Relaxed structures: F-43m ZnSe(110) on Pmc21 InGaN2(100) [wurtzite (11-20)]

3 cells of ZnSe(110) on 2 of InGaN2(100), with [001] along [001]; the film is strained by −2.3% and −3.5% in the plane and +2.4% along its normal. The learned potential PET-MAD placed the film on the substrate, for up to three pairs of terminations. DFT then relaxed up to 6 Å on each side of the interface, with the rest of the substrate held and the rest of the film rigid, and the same atoms of each slab alone.

The interface (28 Ga, 28 In, 56 N, 30 Se and 30 Zn atoms), relaxed in r2SCAN+rVV10:
172
Lattice="5.4497 0 0 0 11.697 0 0 0 56" pbc="T T F"
N 1.891 2.066 6.766
N 4.616 3.784 6.762
N 1.891 7.915 6.766
N 4.616 9.632 6.762
Ga 0.09 2.215 7.089
Ga 2.816 3.635 7.089
Ga 0.09 8.063 7.089
Ga 2.816 9.484 7.089
In 2.705 0.974 8.401
In 5.43 4.876 8.4
In 2.705 6.823 8.401
In 5.43 10.724 8.4
N 4.872 1.088 8.507
N 2.149 4.763 8.507
N 4.872 6.936 8.507
N 2.149 10.611 8.507
N 1.956 2.067 10.129
N 4.682 3.783 10.126
N 1.956 7.915 10.129
N 4.682 9.631 10.126
Ga 0.01 2.002 10.179
Ga 2.736 3.847 10.179
Ga 0.01 7.85 10.179
Ga 2.736 9.695 10.179
In 2.726 1.012 11.814
N 4.896 1.078 11.814
In 0.001 4.837 11.814
N 2.172 4.771 11.814
In 2.726 6.86 11.814
N 4.896 6.926 11.814
N 2.172 10.619 11.814
In 0.001 10.685 11.814
Ga 0.007 1.987 13.485
N 1.951 2.085 13.485
N 4.676 3.763 13.485
Ga 2.732 3.862 13.485
Ga 0.007 7.835 13.485
N 1.951 7.934 13.485
N 4.676 9.612 13.485
Ga 2.732 9.71 13.485
In 2.726 1.012 15.155
N 4.896 1.078 15.155
In 0.001 4.837 15.155
N 2.172 4.771 15.155
In 2.726 6.86 15.155
N 4.896 6.926 15.155
N 2.172 10.619 15.155
In 0.001 10.685 15.155
Ga 0.007 1.987 16.826
N 1.951 2.085 16.826
N 4.676 3.763 16.826
Ga 2.732 3.862 16.826
Ga 0.007 7.835 16.826
N 1.951 7.934 16.826
N 4.676 9.612 16.826
Ga 2.732 9.71 16.826
In 2.726 1.012 18.496
N 4.896 1.078 18.496
In 0.001 4.837 18.496
N 2.172 4.771 18.496
In 2.726 6.86 18.496
N 4.896 6.926 18.496
N 2.172 10.619 18.496
In 0.001 10.685 18.496
Ga 0.007 1.987 20.167
N 1.951 2.085 20.167
N 4.676 3.763 20.167
Ga 2.732 3.862 20.167
Ga 0.007 7.835 20.167
N 1.951 7.934 20.167
N 4.676 9.612 20.167
Ga 2.732 9.71 20.167
In 2.726 1.012 21.837
N 4.896 1.078 21.837
In 0.001 4.837 21.837
N 2.172 4.771 21.837
In 2.726 6.86 21.837
N 4.896 6.926 21.837
N 2.172 10.619 21.837
In 0.001 10.685 21.837
Ga 0.007 1.987 23.508
N 1.951 2.085 23.508
N 4.676 3.763 23.508
Ga 2.732 3.862 23.508
Ga 0.007 7.835 23.508
N 1.951 7.934 23.508
N 4.676 9.612 23.508
Ga 2.732 9.71 23.508
N 4.872 1.043 25.072
N 4.898 6.891 25.123
In 2.715 0.973 25.185
In 0 4.802 25.213
N 2.177 4.768 25.195
In 2.73 6.859 25.164
N 2.16 10.57 25.212
In 5.428 10.665 25.211
Ga 5.382 1.914 26.764
N 1.866 2.069 26.816
Ga 2.728 3.789 26.83
Ga 5.439 7.776 26.78
N 4.669 3.716 26.897
N 1.941 7.897 26.922
N 4.679 9.526 26.886
Ga 2.746 9.699 26.905
N 4.62 0.863 28.102
N 4.854 6.715 28.288
In 2.757 6.617 28.382
In 2.623 1.038 28.517
N 2.223 4.596 28.544
N 2.153 10.615 28.524
In 5.424 10.725 28.502
In 0.02 4.587 28.669
Zn 0.03 7.492 29.917
Se 0.88 1.978 30.394
Zn 2.37 3.889 30.46
Zn 2.447 10.466 30.455
Se 0.205 9.575 30.877
Se 0.651 5.572 31.115
Zn 4.983 1.652 32.445
Se 3.285 11.483 32.528
Se 3.468 3.578 32.63
Se 3.119 7.523 32.606
Zn 4.583 5.678 32.995
Zn 4.468 9.418 33.049
Se 0.567 1.636 34.675
Zn 2.061 3.53 34.65
Zn 2.012 7.478 34.725
Zn 2.028 11.44 34.683
Se 0.653 5.507 34.836
Se 0.631 9.467 34.795
Zn 4.725 1.643 36.777
Se 3.316 3.593 36.777
Zn 4.725 5.542 36.777
Se 3.316 7.492 36.777
Zn 4.725 9.441 36.777
Se 3.316 11.391 36.777
Se 0.591 1.643 38.821
Zn 2 3.593 38.821
Se 0.591 5.542 38.821
Zn 2 7.492 38.821
Se 0.591 9.441 38.821
Zn 2 11.391 38.821
Zn 4.725 1.643 40.864
Se 3.316 3.593 40.864
Zn 4.725 5.542 40.864
Se 3.316 7.492 40.864
Zn 4.725 9.441 40.864
Se 3.316 11.391 40.864
Se 0.591 1.643 42.907
Zn 2 3.593 42.907
Se 0.591 5.542 42.907
Zn 2 7.492 42.907
Se 0.591 9.441 42.907
Zn 2 11.391 42.907
Zn 4.709 1.649 44.917
Zn 4.709 5.548 44.917
Zn 4.709 9.447 44.917
Se 3.294 3.598 44.972
Se 3.294 7.497 44.972
Se 3.294 11.396 44.972
Se 0.598 1.652 46.948
Se 0.598 5.551 46.948
Se 0.598 9.45 46.948
Zn 2.024 3.602 47.087
Zn 2.024 7.501 47.087
Zn 2.024 11.4 47.087
Zn 4.312 1.652 48.563
Zn 4.312 5.551 48.563
Zn 4.312 9.45 48.563
Se 3.171 3.601 49.224
Se 3.171 7.5 49.224
Se 3.171 11.399 49.224

The strained slab of F-43m ZnSe(110) alone (30 Se and 30 Zn atoms), relaxed in r2SCAN+rVV10:
60
Lattice="5.4497 0 0 0 11.697 0 0 0 32" pbc="T T F"
Se 0.479 1.601 6.614
Se 0.481 5.5 6.617
Se 0.48 9.4 6.615
Zn 1.622 3.551 7.276
Zn 1.622 7.45 7.276
Zn 1.622 11.35 7.276
Zn 4.786 1.602 8.756
Zn 4.786 5.501 8.757
Zn 4.787 9.399 8.757
Se 3.358 3.551 8.894
Se 3.358 7.45 8.894
Se 3.359 11.348 8.893
Se 0.607 1.599 10.872
Zn 2.024 3.549 10.929
Se 0.607 5.499 10.872
Zn 2.024 7.448 10.929
Se 0.607 9.398 10.872
Zn 2.025 11.347 10.929
Zn 4.767 1.597 12.94
Se 3.358 3.546 12.94
Zn 4.767 5.496 12.94
Se 3.358 7.445 12.94
Zn 4.767 9.395 12.94
Se 3.358 11.344 12.94
Se 0.633 1.597 14.983
Zn 2.042 3.546 14.983
Se 0.633 5.496 14.983
Zn 2.042 7.445 14.983
Se 0.633 9.395 14.983
Zn 2.042 11.344 14.983
Zn 4.767 1.597 17.026
Se 3.358 3.546 17.026
Zn 4.767 5.496 17.026
Se 3.358 7.445 17.026
Zn 4.767 9.395 17.026
Se 3.358 11.344 17.026
Se 0.633 1.597 19.07
Zn 2.042 3.546 19.07
Se 0.633 5.496 19.07
Zn 2.042 7.445 19.07
Se 0.633 9.395 19.07
Zn 2.042 11.344 19.07
Zn 4.751 1.602 21.079
Se 3.336 3.551 21.135
Zn 4.751 5.501 21.079
Se 3.336 7.45 21.135
Zn 4.751 9.4 21.079
Se 3.336 11.349 21.135
Se 0.64 1.605 23.11
Se 0.64 5.504 23.11
Se 0.64 9.403 23.11
Zn 2.067 3.555 23.25
Zn 2.067 7.454 23.25
Zn 2.067 11.353 23.25
Zn 4.354 1.605 24.726
Zn 4.354 5.504 24.726
Zn 4.354 9.403 24.726
Se 3.213 3.555 25.386
Se 3.213 7.454 25.386
Se 3.213 11.353 25.386

The interface (28 Ga, 28 In, 56 N, 30 Se and 30 Zn atoms), relaxed in r2SCAN+rVV10:
172
Lattice="5.4497 0 0 0 11.697 0 0 0 56" pbc="T T F"
N 4.89 1.085 6.894
N 2.165 4.765 6.894
N 4.89 6.934 6.894
N 2.165 10.613 6.894
In 2.839 0.889 7.002
In 0.112 4.96 6.999
In 2.839 6.738 7.002
In 0.112 10.808 6.999
Ga 0.002 1.978 8.511
N 1.946 2.096 8.504
N 4.671 3.754 8.502
Ga 2.727 3.872 8.511
Ga 0.002 7.827 8.511
N 1.946 7.945 8.504
N 4.671 9.603 8.502
Ga 2.727 9.72 8.511
In 2.729 1.014 10.211
N 4.904 1.08 10.21
In 0.004 4.834 10.21
N 2.178 4.769 10.211
In 2.729 6.862 10.211
N 4.904 6.928 10.21
N 2.178 10.617 10.211
In 0.004 10.683 10.21
Ga 0.007 1.987 11.871
N 1.951 2.085 11.871
N 4.676 3.763 11.871
Ga 2.732 3.862 11.871
Ga 0.007 7.835 11.871
N 1.951 7.934 11.871
N 4.676 9.612 11.871
Ga 2.732 9.71 11.871
In 2.726 1.012 13.541
N 4.896 1.078 13.541
In 0.001 4.837 13.541
N 2.172 4.771 13.541
In 2.726 6.86 13.541
N 4.896 6.926 13.541
N 2.172 10.619 13.541
In 0.001 10.685 13.541
Ga 0.007 1.987 15.212
N 1.951 2.085 15.212
N 4.676 3.763 15.212
Ga 2.732 3.862 15.212
Ga 0.007 7.835 15.212
N 1.951 7.934 15.212
N 4.676 9.612 15.212
Ga 2.732 9.71 15.212
In 2.726 1.012 16.883
N 4.896 1.078 16.883
In 0.001 4.837 16.883
N 2.172 4.771 16.883
In 2.726 6.86 16.883
N 4.896 6.926 16.883
N 2.172 10.619 16.883
In 0.001 10.685 16.883
Ga 0.007 1.987 18.553
N 1.951 2.085 18.553
N 4.676 3.763 18.553
Ga 2.732 3.862 18.553
Ga 0.007 7.835 18.553
N 1.951 7.934 18.553
N 4.676 9.612 18.553
Ga 2.732 9.71 18.553
In 2.726 1.012 20.224
N 4.896 1.078 20.224
In 0.001 4.837 20.224
N 2.172 4.771 20.224
In 2.726 6.86 20.224
N 4.896 6.926 20.224
N 2.172 10.619 20.224
In 0.001 10.685 20.224
Ga 0.007 1.987 21.894
N 1.951 2.085 21.894
N 4.676 3.763 21.894
Ga 2.732 3.862 21.894
Ga 0.007 7.835 21.894
N 1.951 7.934 21.894
N 4.676 9.612 21.894
Ga 2.732 9.71 21.894
In 2.726 1.012 23.565
N 4.896 1.078 23.565
In 0.001 4.837 23.565
N 2.172 4.771 23.565
In 2.726 6.86 23.565
N 4.896 6.926 23.565
N 2.172 10.619 23.565
In 0.001 10.685 23.565
Ga 0.011 1.966 25.237
N 4.673 3.727 25.201
Ga 2.742 3.832 25.17
Ga 0.037 7.846 25.219
N 4.71 9.614 25.209
Ga 2.776 9.682 25.211
N 1.964 2.054 25.293
N 1.992 7.898 25.293
N 2.147 4.758 26.84
In 0.001 4.863 26.837
N 4.931 6.892 26.84
N 4.9 1.061 26.928
N 2.226 10.592 26.88
In 0.073 10.668 26.927
In 2.736 0.931 26.977
In 2.783 6.853 27.032
Ga 2.753 3.595 28.189
N 4.598 3.789 28.417
Ga 0.125 7.859 28.436
N 4.788 9.492 28.408
Ga 2.947 9.622 28.426
Ga 5.428 2.057 28.519
N 1.884 2.005 28.732
N 1.999 7.929 28.705
Zn 4.538 4.381 30.308
Zn 2.335 1.117 30.52
Se 4.526 6.682 30.545
Zn 2.446 7.986 30.641
Se 3.242 10.502 30.758
Se 4.5 2.095 30.9
Zn 5.23 10.429 32.359
Se 1.589 4.513 32.481
Se 1.283 8.442 32.691
Se 1.35 0.61 32.754
Zn 0.111 6.373 32.827
Zn 0.209 2.657 33.068
Se 4.196 10.326 34.645
Zn 2.749 0.515 34.724
Zn 2.641 4.535 34.666
Se 4.084 6.455 34.721
Zn 2.701 8.455 34.688
Se 4.039 2.573 34.794
Se 1.391 0.605 36.753
Zn 5.432 2.554 36.753
Se 1.391 4.504 36.753
Zn 5.432 6.453 36.753
Se 1.391 8.403 36.753
Zn 5.432 10.352 36.753
Zn 2.708 0.605 38.797
Se 4.116 2.554 38.797
Zn 2.708 4.504 38.797
Se 4.116 6.453 38.797
Zn 2.708 8.403 38.797
Se 4.116 10.352 38.797
Se 1.391 0.605 40.84
Zn 5.432 2.554 40.84
Se 1.391 4.504 40.84
Zn 5.432 6.453 40.84
Se 1.391 8.403 40.84
Zn 5.432 10.352 40.84
Zn 2.708 0.605 42.883
Se 4.116 2.554 42.883
Zn 2.708 4.504 42.883
Se 4.116 6.453 42.883
Zn 2.708 8.403 42.883
Se 4.116 10.352 42.883
Se 1.414 0.61 44.948
Zn 5.448 2.56 44.893
Se 1.414 4.509 44.948
Zn 5.448 6.459 44.893
Se 1.414 8.408 44.948
Zn 5.448 10.358 44.893
Se 4.109 2.563 46.924
Se 4.109 6.462 46.924
Se 4.109 10.361 46.924
Zn 2.683 0.614 47.063
Zn 2.683 4.513 47.063
Zn 2.683 8.412 47.063
Zn 0.395 2.563 48.539
Zn 0.395 6.462 48.539
Zn 0.395 10.361 48.539
Se 1.536 0.613 49.2
Se 1.536 4.512 49.2
Se 1.536 8.411 49.2
